Relaxed surfaces of Y8Si11 (Imm2)

Miller indices refer to the conventional cell with roughly a = 4.2 Å, b = 7.6 Å, c = 23.8 Å. A slab's termination, or an adsorbate's site, needn't be the most stable one. Unless it was free, the lattice is the bulk crystal's, which may come from another functional.

A (001) slab (11 Si and 8 Y atoms), relaxed in PBEsol with the first 7 atoms held:
19
Lattice="4.1912 0 0 0 7.5902 0 0 0 24.857" pbc="T T F"
Y 0 0 10.682
Y 0 3.795 10.789
Si 2.096 1.421 12.153
Si 2.096 6.169 12.153
Si 2.096 3.795 12.806
Y 0 1.956 14.099
Y 0 5.634 14.099
Y 0 1.895 7.722
Y 0 5.695 7.722
Si 2.096 3.795 8.105
Si 2.096 0 8.318
Si 2.096 1.949 9.753
Si 2.096 5.642 9.753
Si 2.096 0 14.892
Si 2.096 3.795 15.158
Si 2.096 1.864 16.567
Si 2.096 5.726 16.567
Y 0 0 17.028
Y 0 3.795 17.155

A (123) slab (44 Si and 32 Y atoms), relaxed in PBEsol with the first 30 atoms held:
76
Lattice="11.3082 0 0 -0.9939 12.5719 0 0 0 25.5984" pbc="T T F"
Si -0.313 4.576 11.404
Si 0.994 0.575 11.511
Si 5.408 4.551 11.474
Y 8.201 5.131 11.642
Y 2.547 5.193 11.664
Si 1.258 9.813 11.799
Si 6.943 9.802 11.83
Y 3.782 1.807 11.904
Y 9.514 1.778 11.986
Y 4.101 10.674 12.123
Si 6.648 2.553 12.216
Y 9.755 10.775 12.159
Si 0.994 2.793 12.301
Si 6.608 12.179 12.285
Y -0.282 7.347 12.429
Y 5.376 7.345 12.433
Si 8.201 7.903 12.629
Si 2.547 7.957 12.648
Si 1.593 11.942 12.95
Si 2.301 3.607 14.124
Si 7.888 3.632 14.054
Si 8.201 12.203 14.161
Y 5.095 4.187 14.292
Y 10.749 4.249 14.314
Si 9.46 8.869 14.449
Si 3.836 8.858 14.48
Y 6.407 0.834 14.636
Y 0.675 0.863 14.554
Y 0.994 9.73 14.773
Y 6.648 9.831 14.809
Si 2.685 5.445 8.74
Si 8.308 5.419 8.722
Si 3.967 1.519 8.768
Si 9.387 1.541 8.804
Y -0.073 6.125 8.972
Y 5.563 6.119 9.031
Si 9.788 10.505 9.021
Si 4.233 10.66 9.028
Y 1.251 2.696 9.4
Y 6.834 2.726 9.357
Si 9.774 3.733 9.439
Si 11.092 0.157 9.497
Y 7.132 11.627 9.537
Si 4.076 3.726 9.553
Y 1.555 11.681 9.632
Y 2.807 8.245 9.788
Y 8.441 8.192 9.821
Si 0.008 8.938 9.885
Si 5.646 8.98 9.946
Si 5.51 0.233 10.051
Si 3.551 1.633 14.855
Si 9.216 1.872 14.898
Si 3.613 11.167 15.001
Y 2.299 6.372 15.082
Y 7.937 6.381 15.072
Si -0.531 6.999 15.262
Si 5.145 7.005 15.305
Si -0.765 11.296 16.641
Si 4.805 2.617 16.777
Si 10.485 2.576 16.827
Y 2.027 3.293 16.941
Y 7.667 3.349 16.928
Si 5.133 11.328 16.936
Y 7.971 12.554 17.063
Si 0.737 7.837 17.202
Si 6.408 7.965 17.195
Y 2.339 12.463 17.167
Y 9.31 8.753 17.312
Y 3.536 8.907 17.302
Si 6.283 0.974 17.639
Si 0.601 0.876 17.653
Y 10.552 5.445 17.714
Y 4.926 5.514 17.728
Si 0.839 10.06 17.911
Si 2.147 6.115 17.986
Si 7.794 6.148 17.956

A (011) slab (22 Si and 16 Y atoms), relaxed in PBEsol with the first 17 atoms held:
38
Lattice="4.1912 0 0 2.0956 12.4358 0 0 0 30.0151" pbc="T T F"
Y 2.096 7.389 11.967
Si 2.096 0.491 12.685
Y 2.096 10.911 12.769
Si 2.096 4.595 12.862
Y 4.191 2.325 13.589
Si 4.191 8.62 13.617
Y 4.191 5.793 14.474
Si 4.191 10.74 14.878
Si 2.096 3.788 15.137
Si 2.096 1.358 15.392
Y 2.096 8.61 15.561
Si 2.096 5.808 16.459
Y 2.096 12.105 16.495
Si 4.191 9.748 17.136
Y 4.191 3.382 17.236
Si 2.096 1.461 17.852
Y 4.191 6.949 18.082
Si 4.191 8.096 7.674
Y 2.095 6.249 8.25
Si 4.192 11.832 8.397
Y 2.094 9.794 9.141
Si 2.095 3.291 9.187
Y 4.191 1.076 9.858
Si 4.191 7.405 9.907
Si 4.191 11.562 10.672
Y 4.191 4.62 10.787
Si 4.191 9.325 11.349
Si 2.096 2.617 11.436
Si 4.191 11.646 18.597
Si 2.096 4.99 18.72
Y 2.095 9.724 19.225
Si 2.095 2.87 19.815
Y 4.19 0.763 19.984
Si 2.096 6.958 20.115
Y 4.192 4.752 20.838
Si 4.192 11.118 20.862
Y 4.191 8.138 21.77
Si 2.095 6.258 22.36

A (010) slab (33 Si and 24 Y atoms), relaxed in PBEsol with the first 19 atoms held:
57
Lattice="4.1912 0 0 0 23.6851 0 0 0 25.2642" pbc="T T F"
Si 2.096 22.223 11.445
Si 2.096 0.93 11.944
Y 0 3.042 11.924
Y 2.096 8.436 11.863
Si 0 12.772 11.899
Y 2.096 14.884 11.919
Si 2.096 17.838 11.872
Si 0 5.996 11.972
Y 0 20.278 11.98
Si 0 10.381 12.398
Si 2.096 2.45 13.819
Y 2.096 5.393 13.819
Si 0 7.629 13.819
Y 2.096 11.852 13.819
Si 0 14.236 13.819
Y 0 17.17 13.819
Si 2.096 19.217 13.819
Si 2.096 21.571 13.819
Y 0 23.588 13.819
Si 0 10.581 7.893
Y 0 2.965 8.05
Si 0 6.151 7.98
Si 0 12.971 7.952
Si 2.096 0.936 8.057
Y 2.096 14.952 8.066
Si 2.096 18.044 8.059
Y 0 20.217 8.143
Y 2.096 8.456 8.198
Si 2.096 22.105 8.868
Y 2.096 11.814 9.899
Y 0 0.03 10.011
Si 2.096 2.368 9.978
Y 2.096 5.303 9.958
Si 0 7.336 9.984
Si 0 14.246 9.969
Y 0 17.218 9.97
Si 2.096 19.428 10.009
Si 0 9.697 10.066
Si 0 10.451 15.424
Si 2.096 0.982 15.705
Y 0 3.078 15.733
Si 0 6.058 15.732
Y 0 20.234 15.737
Si 0 12.824 15.764
Y 2.096 14.895 15.795
Si 2.096 17.812 15.772
Y 2.096 8.398 15.869
Si 2.096 22.289 16.198
Y 0 0.146 17.528
Y 2.096 11.743 17.508
Y 2.096 5.324 17.646
Si 2.096 2.238 17.695
Si 0 9.698 17.698
Y 0 17.202 17.691
Si 2.096 19.156 17.694
Si 0 7.297 17.782
Si 0 14.048 17.752
